Relaxed surfaces of Ba5As3O (I4/mcm)

Miller indices refer to the conventional cell with roughly a = 8.8 Å, c = 15.7 Å. A slab's termination, or an adsorbate's site, needn't be the most stable one. Unless it was free, the lattice is the bulk crystal's, which may come from another functional.

A (001) slab (24 As, 40 Ba and 8 O atoms), relaxed in r2SCAN+rVV10 with the first 32 atoms held:
72
Lattice="12.295 0 0 0 12.295 0 0 0 31.1373" pbc="T T F"
Ba 0 0 13.28
Ba 6.148 0 13.28
As 3.074 1.448 13.28
As 7.595 3.074 13.28
As 10.847 3.074 13.28
As 3.074 4.7 13.28
Ba 0 6.148 13.28
Ba 6.148 6.148 13.28
As 9.221 7.595 13.28
As 1.448 9.221 13.28
As 4.7 9.221 13.28
As 9.221 10.847 13.28
Ba 9.221 1.128 15.569
Ba 1.128 3.074 15.569
Ba 5.019 3.074 15.569
Ba 9.221 5.019 15.569
Ba 3.074 7.276 15.569
Ba 7.276 9.221 15.569
Ba 11.167 9.221 15.569
Ba 3.074 11.167 15.569
As 0 0 17.115
As 6.148 0 17.115
O 3.074 3.074 17.115
O 9.221 3.074 17.115
As 0 6.148 17.115
As 6.148 6.148 17.115
O 3.074 9.221 17.115
O 9.221 9.221 17.115
Ba 3.074 1.128 18.66
Ba 3.074 5.019 18.66
Ba 9.221 7.276 18.66
Ba 9.221 11.167 18.66
Ba 6.991 3.074 7.99
Ba 5.303 9.221 7.991
Ba 2.777 0.994 8.065
Ba 2.777 5.153 8.065
Ba 9.519 7.142 8.065
Ba 9.519 11.301 8.065
O 3 3.074 9.214
O 9.295 9.221 9.214
O 8.728 3.074 9.404
O 3.566 9.221 9.404
As 6.147 0 9.488
As 6.147 6.147 9.488
As 0 0 9.793
As 0 6.147 9.793
Ba 9.206 1.217 10.991
Ba 0.945 3.074 10.953
Ba 9.206 4.93 10.991
Ba 3.088 7.365 10.991
Ba 11.35 9.221 10.954
Ba 3.088 11.078 10.991
Ba 4.92 3.074 11.052
Ba 7.375 9.221 11.052
Ba 11.162 3.074 18.613
Ba 1.134 9.221 18.614
Ba 7.273 3.074 18.749
Ba 5.022 9.221 18.75
Ba -0.001 -0.001 20.606
Ba -0.001 6.148 20.606
As 9.26 1.395 20.914
As 1.557 3.074 20.941
As 9.26 4.752 20.914
As 3.036 7.541 20.915
As 10.74 9.221 20.94
As 3.036 10.902 20.915
As 4.217 3.074 21.041
As 8.081 9.221 21.043
Ba 6.148 0 21.387
Ba 6.148 6.147 21.387
Ba 10.86 3.074 22.876
Ba 1.44 9.221 22.877

A (112) slab (24 As, 40 Ba and 8 O atoms), relaxed in r2SCAN+rVV10 with the first 40 atoms held:
72
Lattice="9.8285 0 0 0 12.295 0 0 0 34.9862" pbc="T T F"
Ba 2.138 0 12.697
O 7.053 3.074 12.697
Ba 2.138 6.148 12.697
O 7.053 9.221 12.697
Ba 4.629 3.074 13.248
Ba 8.259 1.128 13.663
Ba 8.259 5.019 13.663
As 1.233 3.074 13.826
Ba 3.218 9.221 15.008
As 5.13 0 15.095
As 5.13 6.148 15.095
As 0.216 7.595 15.095
As 0.216 10.847 15.095
Ba 7.042 9.221 15.182
As 9.027 3.074 16.363
Ba 2.001 1.128 16.526
Ba 2.001 5.019 16.526
Ba 5.631 3.074 16.942
Ba 8.122 0 17.493
O 3.207 3.074 17.493
Ba 8.122 6.148 17.493
O 3.207 9.221 17.493
Ba 0.784 9.221 18.044
Ba 4.414 7.276 18.46
Ba 4.414 11.167 18.46
As 7.216 9.221 18.623
Ba 9.202 3.074 19.805
As 1.285 0 19.891
As 6.199 1.448 19.891
As 6.199 4.7 19.891
As 1.285 6.148 19.891
Ba 3.197 3.074 19.978
As 5.182 9.221 21.16
Ba 7.985 7.276 21.323
Ba 7.985 11.167 21.323
Ba 1.785 9.221 21.739
Ba 4.277 0 22.29
O 9.191 3.074 22.29
Ba 4.277 6.148 22.29
O 9.191 9.221 22.29
O 0.83 8.975 8.236
Ba 8.43 8.278 8.361
Ba 6.35 12.216 8.382
Ba 2.523 7.284 8.871
Ba 1.947 11.047 8.893
As 5.156 9.406 8.953
As 4.094 1.365 10.208
Ba 6.991 3.312 10.275
As 8.973 0.129 10.387
Ba 1.194 3.078 10.394
As 4.018 4.687 10.43
As 9.204 6.019 10.541
As 3.056 9.247 11.534
Ba 5.85 7.3 11.596
Ba 5.803 11.171 11.849
Ba 9.469 9.228 12.108
Ba 6.774 3.08 22.879
Ba 0.612 5.024 23.137
Ba 0.564 1.152 23.391
As 3.359 3.099 23.452
As 7.039 12.166 24.445
As 7.27 6.277 24.599
Ba 5.22 9.226 24.592
As 2.397 10.835 24.556
Ba 9.253 9.459 24.711
As 2.32 7.512 24.778
As 1.258 3.258 26.035
Ba 3.891 1.136 26.116
Ba 4.468 4.9 26.094
Ba 7.812 2.129 26.626
Ba 0.064 6.068 26.605
O 5.585 2.827 26.75

A (101) slab (24 As, 40 Ba and 8 O atoms), relaxed in r2SCAN+rVV10 with the first 30 atoms held:
72
Lattice="9.8285 0 0 -2.1383 15.5947 0 0 0 31.0633" pbc="T T F"
As 9.027 3.96 12.75
As 3.044 11.757 12.75
Ba 5.631 3.604 13.206
Ba -0.353 11.401 13.206
O 3.207 3.265 13.641
As 5.13 7.164 13.641
O 7.053 11.062 13.641
As -0.853 14.961 13.641
Ba 2.001 5.394 14.075
Ba 5.846 13.191 14.075
As 6.199 0.508 14.532
As 0.216 8.305 14.532
Ba 9.202 1.843 15.463
Ba 8.122 5.688 15.532
Ba 3.218 9.64 15.463
Ba 2.138 13.486 15.532
Ba 3.197 1.736 15.6
Ba 7.042 9.534 15.6
As 6.199 3.072 16.532
As 0.216 10.869 16.532
Ba 4.414 5.983 16.988
Ba -1.57 13.78 16.988
O 9.191 0.314 17.422
As 1.285 4.213 17.422
O 3.207 8.112 17.422
As 5.13 12.011 17.422
Ba 0.784 7.773 17.857
Ba 4.629 15.57 17.857
As 7.216 7.417 18.313
As 1.233 15.214 18.313
Ba 3.79 0.288 8.181
Ba 2.616 3.917 8.242
Ba 7.635 8.085 8.181
Ba 6.461 11.715 8.242
As 0.769 1.407 8.805
As 4.614 9.204 8.805
Ba 8.409 4.141 9.483
Ba 2.426 11.939 9.483
O 7.281 6.369 9.744
O 1.298 14.167 9.744
As 5.173 2.636 9.968
As -0.81 10.433 9.968
As 1.417 5.715 10.441
Ba 4.833 6.2 10.429
As 5.262 13.513 10.441
Ba -1.15 13.997 10.429
Ba 7.986 0.96 11.162
Ba 2.002 8.758 11.162
Ba 1.94 2.4 11.738
Ba 5.785 10.197 11.738
Ba 8.433 7.115 11.912
Ba 2.449 14.912 11.912
Ba 8.245 4.233 19.258
Ba 2.262 12.03 19.258
Ba 0.65 1.267 19.403
Ba 4.495 9.064 19.403
Ba 4.603 2.901 19.675
Ba -1.381 10.699 19.675
As 5.719 6.094 19.903
As -0.264 13.892 19.903
As 7.267 1.272 20.879
As 1.284 9.07 20.879
Ba 1.903 5.606 20.953
Ba 5.748 13.403 20.953
O -0.514 5.156 21.458
O 3.332 12.953 21.458
Ba 8.105 7.455 21.713
Ba 2.122 15.252 21.713
As 2.362 2.565 21.946
As 6.207 10.362 21.946
Ba 9.19 3.118 22.839
Ba 3.206 10.915 22.839

A (312) slab (36 As, 60 Ba and 12 O atoms, net moment 2 μB), relaxed in r2SCAN+rVV10 with the first 46 atoms held:
108
Lattice="9.8285 0 0 5.552 22.7877 0 0 0 31.4214" pbc="T T F"
Ba 11.398 19.45 12.257
As 10.63 22.773 12.438
Ba 7.553 14.195 12.945
As 2.992 4.614 13.123
Ba 4.925 10.384 13.076
As 10.682 16.008 13.123
Ba 8.749 10.238 13.17
Ba 6.12 6.428 13.3
As 8.596 20.637 13.807
Ba 2.275 1.172 13.989
Ba 5.199 20.15 14.119
As 5.768 16.79 14.342
Ba 5.983 2.595 14.417
O 4.914 8.292 14.417
Ba 3.845 13.989 14.417
O 12.605 19.686 14.417
As 11.751 11.189 14.492
Ba 2.491 7.828 14.714
Ba 9.691 4.018 14.845
As 8.923 7.341 15.026
Ba 11.398 21.55 15.533
As 8.975 0.576 15.711
As 6.837 11.97 15.711
Ba 8.77 17.74 15.664
Ba 12.594 17.594 15.757
Ba 9.966 13.784 15.888
As 6.889 5.205 16.395
Ba 6.12 8.528 16.577
Ba 3.492 4.718 16.707
As 4.061 1.357 16.93
O 1.069 4.254 17.005
Ba 9.829 9.951 17.005
O 8.759 15.648 17.005
Ba 7.69 21.344 17.005
As 5.768 18.544 17.08
Ba 6.336 15.184 17.302
Ba 3.708 11.373 17.433
As 12.768 14.696 17.614
Ba 9.691 6.118 18.121
Ba 1.058 2.161 18.345
Ba 7.063 2.307 18.252
As 2.992 7.931 18.299
As 10.682 19.325 18.299
Ba 13.811 21.139 18.476
As 10.734 12.56 18.983
Ba 9.966 15.883 19.165
Ba 3.905 14.415 8.23
Ba 13.023 18.561 8.234
As 11.036 12.501 8.461
Ba 7.384 5.546 8.886
As 10.688 6.251 8.894
Ba 9.788 9.255 8.951
O 12.624 16.375 9.082
As 10.083 19.405 9.244
Ba 10.104 15.969 9.333
Ba 3.739 10.669 9.424
Ba 12.039 22.038 9.548
O 5.161 5.071 9.643
Ba 7.742 12.266 9.635
As 7.809 2.329 9.743
As 6.702 15.401 9.864
Ba 0.991 3.156 10.338
Ba 3.715 6.814 10.273
As 6.842 8.794 10.57
Ba 4.83 3.024 10.72
Ba 7.819 21.739 10.703
As 14.505 20.074 10.751
As 4.769 13.246 11.183
Ba 7.554 18.109 11.448
Ba 13.771 16.547 11.473
O 1.237 0.993 11.661
As 11.745 9.416 11.738
Ba 11.204 12.85 11.662
As 7.944 3.727 11.837
O 8.733 12.339 11.814
Ba 9.955 6.623 11.905
Ba 8.653 0.463 12.268
Ba 7.159 12.083 19.153
Ba 5.857 5.923 19.516
O 7.079 0.206 19.608
As 7.868 8.818 19.585
As 4.067 3.13 19.683
O 4.746 11.553 19.761
Ba 10.159 22.484 19.759
Ba 7.593 18.787 19.948
Ba 13.81 17.225 19.973
As 6.766 22.087 20.239
Ba 10.982 9.522 20.701
Ba 3.716 13.595 20.718
As 6.859 15.259 20.67
As 8.97 3.752 20.851
Ba 2.269 5.732 21.148
Ba 4.993 9.389 21.083
As 14.662 19.932 21.558
As 8.003 10.217 21.678
Ba 8.07 0.28 21.786
O 10.651 7.475 21.778
Ba 9.325 13.296 21.873
Ba 2.244 1.877 21.997
Ba 11.26 19.365 22.088
As 11.281 15.929 22.177
O 8.74 18.958 22.339
Ba 6.024 3.291 22.471
As 5.124 6.295 22.527
Ba 8.427 7 22.535
As 4.776 0.045 22.96
Ba 8.34 16.773 23.188
Ba 7.631 20.919 23.191

A (100) slab (36 As, 60 Ba and 12 O atoms), relaxed in r2SCAN+rVV10 with the first 36 atoms held:
108
Lattice="15.3373 0 0 0 17.3878 0 0 0 27.2454" pbc="T T F"
Ba 5.38 2.971 12.247
Ba 9.957 2.971 12.247
Ba 2.288 5.723 12.247
Ba 13.049 5.723 12.247
Ba 5.38 11.665 12.247
Ba 9.957 11.665 12.247
Ba 2.288 14.417 12.247
Ba 13.049 14.417 12.247
As 0 3.197 12.473
As 7.669 5.497 12.473
As 0 11.891 12.473
As 7.669 14.191 12.473
Ba 0 0 13.623
As 3.834 0 13.623
Ba 7.669 0 13.623
As 11.503 0 13.623
O 3.834 4.347 13.623
O 11.503 4.347 13.623
Ba 0 8.694 13.623
As 3.834 8.694 13.623
Ba 7.669 8.694 13.623
As 11.503 8.694 13.623
O 3.834 13.041 13.623
O 11.503 13.041 13.623
As 7.669 3.197 14.772
As 0 5.497 14.772
As 7.669 11.891 14.772
As 0 14.191 14.772
Ba 2.288 2.971 14.998
Ba 13.049 2.971 14.998
Ba 5.38 5.723 14.998
Ba 9.957 5.723 14.998
Ba 2.288 11.665 14.998
Ba 13.049 11.665 14.998
Ba 5.38 14.417 14.998
Ba 9.957 14.417 14.998
Ba 5.229 1.608 8.006
Ba 10.108 1.608 8.006
Ba 2.438 7.091 8.006
Ba 12.9 7.091 8.006
Ba 5.229 10.302 8.006
Ba 10.108 10.302 8.006
Ba 2.438 15.784 8.006
Ba 12.9 15.784 8.006
As 0 0.56 8.522
As 7.669 8.138 8.52
As 0 9.254 8.522
As 7.669 16.832 8.52
O 3.834 0.004 9.172
O 11.503 0.004 9.172
O 3.834 8.698 9.172
O 11.503 8.698 9.172
Ba 0 3.886 9.258
Ba 7.669 4.812 9.271
Ba 0 12.58 9.258
Ba 7.669 13.506 9.271
As 3.836 4.35 9.518
As 11.501 4.35 9.518
As 3.836 13.044 9.518
As 11.501 13.044 9.518
As 7.669 1.221 10.297
As 0 7.477 10.298
As 7.669 9.915 10.297
As 0 16.171 10.298
Ba 2.324 1.359 10.738
Ba 13.013 1.359 10.738
Ba 5.345 7.339 10.739
Ba 9.993 7.339 10.739
Ba 2.324 10.053 10.738
Ba 13.013 10.053 10.738
Ba 5.345 16.033 10.739
Ba 9.993 16.033 10.739
Ba 5.345 1.354 16.507
Ba 9.993 1.354 16.507
Ba 2.324 7.335 16.508
Ba 13.013 7.335 16.508
Ba 5.345 10.048 16.507
Ba 9.993 10.048 16.507
Ba 2.324 16.029 16.508
Ba 13.013 16.029 16.508
As 0 1.217 16.947
As 7.669 7.473 16.949
As 0 9.911 16.947
As 7.669 16.167 16.949
As 3.836 4.344 17.727
As 11.501 4.344 17.727
As 3.836 13.038 17.727
As 11.501 13.038 17.727
Ba 7.669 3.881 17.974
Ba 0 4.808 17.987
Ba 7.669 12.575 17.974
Ba 0 13.502 17.987
O 3.834 8.69 18.073
O 11.503 8.69 18.073
O 3.834 17.384 18.073
O 11.503 17.384 18.073
As 7.669 0.556 18.725
As 0 8.134 18.723
As 7.669 9.25 18.725
As 0 16.828 18.723
Ba 2.438 1.603 19.239
Ba 12.9 1.603 19.239
Ba 5.229 7.086 19.239
Ba 10.108 7.086 19.239
Ba 2.438 10.297 19.239
Ba 12.9 10.297 19.239
Ba 5.229 15.78 19.239
Ba 10.108 15.78 19.239

A (103) slab (36 As, 60 Ba and 12 O atoms, net moment 2 μB), relaxed in r2SCAN+rVV10 with the first 38 atoms held:
108
Lattice="15.7406 0 0 -4.8018 16.7116 0 0 0 29.0208" pbc="T T F"
Ba 5.868 6.209 12.307
Ba 3.467 14.565 12.307
Ba 2.671 3.859 12.773
Ba 0.27 12.215 12.773
As 8.338 1.2 12.89
As 5.937 9.555 12.89
Ba 12.104 6.569 13.235
Ba 9.703 14.925 13.235
As 1.599 0.459 13.409
O 0.398 4.637 13.409
As -0.802 8.815 13.409
O -2.003 12.993 13.409
Ba 5.193 0.061 13.582
Ba 2.792 8.417 13.582
As 8.834 5.865 13.928
As 6.433 14.221 13.928
Ba 14.626 2.771 14.044
Ba 12.225 11.127 14.044
Ba 10.669 3.066 14.51
Ba 8.269 11.421 14.51
Ba 6.713 3.36 14.977
Ba 4.312 11.716 14.977
As 12.505 0.266 15.093
As 10.104 8.622 15.093
Ba 0.405 6.071 15.439
Ba -1.996 14.426 15.439
O 5.2 1.494 15.612
As 4 5.672 15.612
O 2.799 9.85 15.612
As 1.599 14.028 15.612
Ba 6.834 7.918 15.786
Ba 4.433 16.274 15.786
As 13.001 4.932 16.131
As 10.6 13.288 16.131
Ba 2.927 2.273 16.247
Ba 0.526 10.628 16.247
Ba 13.07 8.278 16.714
Ba 10.669 16.634 16.714
Ba -1.553 14.531 7.426
Ba 11.203 1.583 8.514
Ba 8.795 9.85 8.582
As -3.888 16.024 8.623
As -1.647 7.85 8.719
Ba 5.154 4.748 8.82
Ba 2.723 13.108 8.784
O 9.176 2.351 9.065
O 6.786 10.687 9.093
Ba 11.465 6.304 9.279
Ba 9.032 14.575 9.298
As 5.277 15.214 9.431
As 7.625 6.831 9.45
As -0.536 12.519 9.544
As 2.087 4.138 9.622
Ba 7.553 0.656 9.673
Ba 5.086 9.057 9.774
Ba 0.827 9.24 9.979
Ba 3.153 1.053 10.247
As 0.331 14.829 10.234
As 2.902 6.372 10.524
Ba 15.194 1.42 10.564
Ba 12.799 9.758 10.718
Ba 8.937 4.006 10.952
Ba 6.441 12.296 10.992
Ba -0.407 5.72 11.102
O 11.286 7.835 11.14
O 8.975 16.192 11.085
As 12.452 3.512 11.27
As 3.124 11.417 11.329
Ba -2.913 14.086 11.302
As 9.993 11.983 11.351
As 5.738 2.818 11.511
Ba 11.462 0.198 11.943
Ba 9.012 8.56 11.976
Ba 9.926 5.928 17.044
Ba 7.476 14.289 17.078
As -2.54 11.669 17.509
Ba 6.111 0.401 17.719
As 8.945 2.505 17.67
As 0.074 3.07 17.692
As 6.486 10.975 17.751
O 7.652 6.652 17.881
Ba 3.605 8.767 17.919
O 5.161 15.007 17.936
Ba 12.497 2.191 18.029
Ba 10.001 10.481 18.069
Ba 6.139 4.73 18.303
As 0.295 8.116 18.497
Ba 3.744 13.067 18.457
Ba 0.044 13.434 18.774
As -1.935 16.37 18.787
Ba 2.371 5.247 19.042
Ba 13.852 5.43 19.247
Ba 11.385 13.831 19.348
As 1.11 10.349 19.399
As 3.734 1.969 19.477
As 11.313 7.656 19.571
As 8.859 15.985 19.59
Ba 7.473 8.184 19.741
Ba 5.105 16.624 19.723
O 12.152 3.8 19.927
O 9.762 12.136 19.956
Ba 0.474 1.379 20.237
Ba -1.957 9.739 20.2
As 4.844 6.638 20.302
Ba 10.143 4.637 20.439
As 2.284 15.175 20.398
Ba 7.735 12.904 20.507
Ba -0.052 16.668 21.594

A (314) slab (36 As, 60 Ba and 12 O atoms, net moment 3.2 μB), relaxed in r2SCAN+rVV10 with the first 50 atoms held:
108
Lattice="9.8285 0 0 -2.1383 26.395 0 0 0 31.4399" pbc="T T F"
As 2.94 21.378 12.304
As 7.906 6.204 12.895
Ba 0.137 23.249 12.859
Ba 3.492 1.321 12.972
Ba -0.137 3.284 13.292
Ba 1.08 7.751 13.405
O 1.069 1.12 13.486
O 4.914 14.318 13.486
Ba 4.904 7.688 13.566
Ba 6.12 12.154 13.679
Ba 2.491 14.117 13.999
As 7.906 9.234 14.077
Ba 3.708 18.584 14.112
As -0.906 13.907 14.538
Ba 5.983 3.984 14.603
As 2.992 10.583 14.603
Ba 0 17.181 14.603
As 6.837 23.78 14.603
As 0.906 20.455 14.668
Ba 6.12 15.779 15.094
As 1.923 25.129 15.129
Ba 7.337 20.245 15.207
Ba 3.708 22.209 15.526
Ba 7.063 0.28 15.639
O 1.069 6.847 15.72
O 4.914 20.045 15.72
Ba 1.058 0.217 15.801
Ba 2.275 4.683 15.914
Ba 8.475 6.647 16.233
As 4.061 1.763 16.311
Ba -0.137 11.113 16.346
As 8.975 3.112 16.837
As 5.078 6.437 16.772
Ba 5.983 9.711 16.837
As 2.992 16.31 16.837
Ba 0 22.908 16.837
As 6.889 12.985 16.902
Ba 2.275 8.309 17.328
Ba 3.492 12.775 17.441
As 7.906 17.659 17.363
Ba -0.137 14.739 17.761
Ba 1.08 19.205 17.873
O 1.069 12.575 17.954
Ba 4.904 19.142 18.035
O 4.914 25.772 17.954
Ba 6.12 23.608 18.148
As 7.906 20.688 18.545
Ba 2.491 25.572 18.468
Ba 5.846 3.643 18.581
As 3.044 5.515 19.136
Ba 0.412 0.025 8.169
Ba 6.208 0.647 9.131
O 5.04 2.746 9.11
Ba -0.629 22.935 9.135
As 9.265 2.644 9.51
As 6.257 24.216 9.511
Ba 2.755 2.665 9.703
Ba 3.666 7.222 9.792
As 1.068 8.875 10.241
As 0.821 25.699 10.233
Ba 0.145 5.766 10.355
Ba 6.444 4.022 10.585
As 6.837 12.384 10.625
Ba 7.38 9.145 10.74
As 1.806 14.111 10.882
Ba 3.672 10.947 11.035
O 4.917 8.701 11.103
O -0.99 21.645 11.073
Ba 4.875 15.244 11.187
Ba -1.196 15.17 11.304
Ba 0.266 19.508 11.514
Ba 6.333 21.416 11.53
As 1.819 16.433 11.804
Ba 7.394 26.158 11.937
Ba -0.042 11.551 12.032
Ba 3.748 24.54 11.993
As 2.974 4.93 12.247
As 6.767 1.478 12.521
As 7.105 18 12.605
As 8.707 8.893 18.835
As -0.783 25.414 18.919
As 3.01 21.962 19.193
Ba 2.235 2.353 19.447
Ba 6.026 15.342 19.408
Ba 8.418 0.734 19.503
As 4.164 10.459 19.636
Ba -0.349 5.477 19.91
Ba 5.717 7.384 19.926
Ba 7.179 11.722 20.136
Ba 1.108 11.649 20.253
O 1.067 18.191 20.336
O 6.973 5.247 20.367
Ba 2.311 15.946 20.405
As 4.177 12.781 20.557
Ba -1.397 17.747 20.7
As -0.854 14.509 20.814
Ba -0.461 22.871 20.855
Ba 5.838 21.127 21.085
As 5.162 1.194 21.207
As 4.915 18.018 21.199
Ba 2.317 19.67 21.648
Ba 3.228 24.227 21.737
As 9.555 2.676 21.929
As 6.547 24.248 21.93
Ba 6.612 3.957 22.304
O 0.943 24.146 22.33
Ba -0.224 26.246 22.309
Ba 7.71 0.472 23.271

A (310) slab (36 As, 60 Ba and 12 O atoms, net moment 3.2 μB), relaxed in r2SCAN+rVV10 with the first 52 atoms held:
108
Lattice="15.3373 0 0 -7.6686 13.7462 0 0 0 33.0267" pbc="T T F"
As 0 11.077 13.117
Ba -5.38 11.363 13.26
Ba 5.38 11.363 13.26
Ba 2.288 2.245 13.398
Ba 13.049 2.245 13.398
As 7.669 2.102 13.684
Ba 0 5.498 13.764
As 3.834 5.498 13.764
Ba 7.669 5.498 13.764
As 11.503 5.498 13.764
As 7.669 8.895 13.844
Ba -2.288 8.752 14.13
Ba 2.288 8.752 14.13
Ba -2.288 13.381 14.269
Ba 2.288 13.381 14.269
As 7.669 13.667 14.412
O 3.834 1.375 15.139
O 11.503 1.375 15.139
As 0 2.829 15.866
Ba 5.38 3.115 16.009
Ba 9.957 3.115 16.009
Ba 5.38 7.743 16.148
Ba 9.957 7.743 16.148
As 0 7.6 16.434
As -3.834 10.997 16.513
Ba 0 10.997 16.513
As 3.834 10.997 16.513
Ba 7.669 10.997 16.513
As 7.669 0.648 16.593
Ba 2.288 0.505 16.879
Ba 13.049 0.505 16.879
Ba -2.288 5.133 17.018
Ba 2.288 5.133 17.018
As 7.669 5.419 17.161
O -3.834 6.873 17.888
O 3.834 6.873 17.888
As 7.669 8.327 18.615
Ba -2.288 8.613 18.758
Ba 2.288 8.613 18.758
Ba -2.288 13.242 18.897
Ba 2.288 13.242 18.897
As 7.669 13.099 19.183
Ba 0 2.749 19.263
As 3.834 2.749 19.263
Ba 7.669 2.749 19.263
As 11.503 2.749 19.263
As 0 6.146 19.342
Ba 5.38 6.003 19.628
Ba 9.957 6.003 19.628
Ba -5.38 10.631 19.767
Ba 5.38 10.631 19.767
As 0 10.917 19.91
Ba 5.203 5.101 7.932
Ba 10.134 5.101 7.932
Ba 0 7.402 8.222
Ba 7.669 8.679 8.506
As 0 4.128 8.609
As -3.854 7.916 8.649
As 3.854 7.916 8.649
Ba 2.53 2.007 8.9
Ba 12.807 2.007 8.9
As 7.669 3.237 9.095
O 3.853 3.863 9.513
O 11.484 3.863 9.513
As 7.669 5.516 10.196
Ba -2.324 5.667 10.586
Ba 2.324 5.667 10.586
Ba -2.487 10.339 10.571
Ba 2.487 10.339 10.571
As 0 3.06 10.873
Ba 7.669 0.014 11.122
Ba 7.669 13.403 11.112
As 3.849 0.046 11.244
As 11.488 0.046 11.244
As 7.669 10.15 11.212
Ba 5.381 3.178 11.414
Ba 9.956 3.178 11.414
As 0 7.834 11.364
Ba 5.346 7.783 11.582
Ba 9.991 7.783 11.582
O -3.843 9.593 12.409
O 3.843 9.593 12.409
O -3.813 12.432 20.733
O 3.813 12.432 20.733
Ba 2.329 0.471 21.491
As 7.669 0.459 21.548
Ba 13.008 0.471 21.491
Ba -2.364 5.018 21.49
Ba 2.364 5.018 21.49
As 7.669 12.025 21.487
As -3.769 8.279 21.795
As 3.769 8.279 21.795
Ba 0 8.064 21.931
Ba 7.669 8.62 21.862
As 7.669 5.29 22.128
Ba -2.213 11.605 22.28
Ba 2.213 11.605 22.28
As 0 2.89 22.699
Ba 5.629 2.646 22.788
Ba 9.708 2.646 22.788
O 3.775 4.307 23.576
O 11.563 4.307 23.576
As 0 5.155 23.818
Ba 4.987 6.343 24.139
Ba 10.35 6.343 24.139
As 7.669 4.603 24.534
Ba 2.246 3.225 25.005
Ba 13.091 3.225 25.005

A (310) slab (36 As, 60 Ba and 12 O atoms, net moment 0.1 μB), relaxed in r2SCAN+rVV10 with the first 52 atoms held:
108
Lattice="15.3373 0 0 -7.6686 13.7462 0 0 0 33.0267" pbc="T T F"
As 0 11.077 13.117
Ba -5.38 11.363 13.26
Ba 5.38 11.363 13.26
Ba 2.288 2.245 13.398
Ba 13.049 2.245 13.398
As 7.669 2.102 13.684
Ba 0 5.498 13.764
As 3.834 5.498 13.764
Ba 7.669 5.498 13.764
As 11.503 5.498 13.764
As 7.669 8.895 13.844
Ba -2.288 8.752 14.13
Ba 2.288 8.752 14.13
Ba -2.288 13.381 14.269
Ba 2.288 13.381 14.269
As 7.669 13.667 14.412
O 3.834 1.375 15.139
O 11.503 1.375 15.139
As 0 2.829 15.866
Ba 5.38 3.115 16.009
Ba 9.957 3.115 16.009
Ba 5.38 7.743 16.148
Ba 9.957 7.743 16.148
As 0 7.6 16.434
As -3.834 10.997 16.513
Ba 0 10.997 16.513
As 3.834 10.997 16.513
Ba 7.669 10.997 16.513
As 7.669 0.648 16.593
Ba 2.288 0.505 16.879
Ba 13.049 0.505 16.879
Ba -2.288 5.133 17.018
Ba 2.288 5.133 17.018
As 7.669 5.419 17.161
O -3.834 6.873 17.888
O 3.834 6.873 17.888
As 7.669 8.327 18.615
Ba -2.288 8.613 18.758
Ba 2.288 8.613 18.758
Ba -2.288 13.242 18.897
Ba 2.288 13.242 18.897
As 7.669 13.099 19.183
Ba 0 2.749 19.263
As 3.834 2.749 19.263
Ba 7.669 2.749 19.263
As 11.503 2.749 19.263
As 0 6.146 19.342
Ba 5.38 6.003 19.628
Ba 9.957 6.003 19.628
Ba -5.38 10.631 19.767
Ba 5.38 10.631 19.767
As 0 10.917 19.91
Ba 5.207 5.015 7.93
Ba 10.13 5.015 7.93
Ba 0 7.363 8.179
As 0 4.109 8.595
As -3.976 7.89 8.649
As 3.976 7.89 8.649
Ba 7.669 8.483 8.674
Ba 2.509 1.961 8.904
Ba 12.829 1.961 8.904
As 7.669 3.16 9.1
O 3.844 3.823 9.52
O 11.493 3.823 9.52
As 7.669 5.441 10.195
Ba -2.321 5.637 10.563
Ba 2.321 5.637 10.563
Ba -2.489 10.313 10.566
Ba 2.489 10.313 10.566
As 0 3.043 10.866
Ba 7.669 0.005 11.122
Ba 7.669 13.383 11.243
As -3.859 13.736 11.227
As 3.859 13.736 11.227
As 0 7.826 11.281
Ba 5.376 3.133 11.432
Ba 9.962 3.133 11.432
As 7.669 9.906 11.519
Ba 5.273 7.689 11.629
Ba 10.065 7.689 11.629
O -3.848 9.563 12.399
O 3.848 9.563 12.399
O -3.814 12.433 20.736
O 3.814 12.433 20.736
Ba 2.326 0.472 21.489
As 7.669 0.453 21.548
Ba 13.011 0.472 21.489
Ba -2.362 5.019 21.488
Ba 2.362 5.019 21.488
As 7.669 12.026 21.486
As -3.772 8.278 21.79
As 3.772 8.278 21.79
Ba 7.669 8.624 21.845
Ba 0 8.062 21.933
As 7.669 5.289 22.127
Ba -2.214 11.6 22.279
Ba 2.214 11.6 22.279
As 0 2.895 22.699
Ba 5.626 2.644 22.781
Ba 9.712 2.644 22.781
O 3.775 4.307 23.574
O 11.562 4.307 23.574
As 0 5.161 23.819
Ba 4.993 6.342 24.134
Ba 10.344 6.342 24.134
As 7.669 4.591 24.53
Ba 2.243 3.232 25.006
Ba 13.094 3.232 25.006
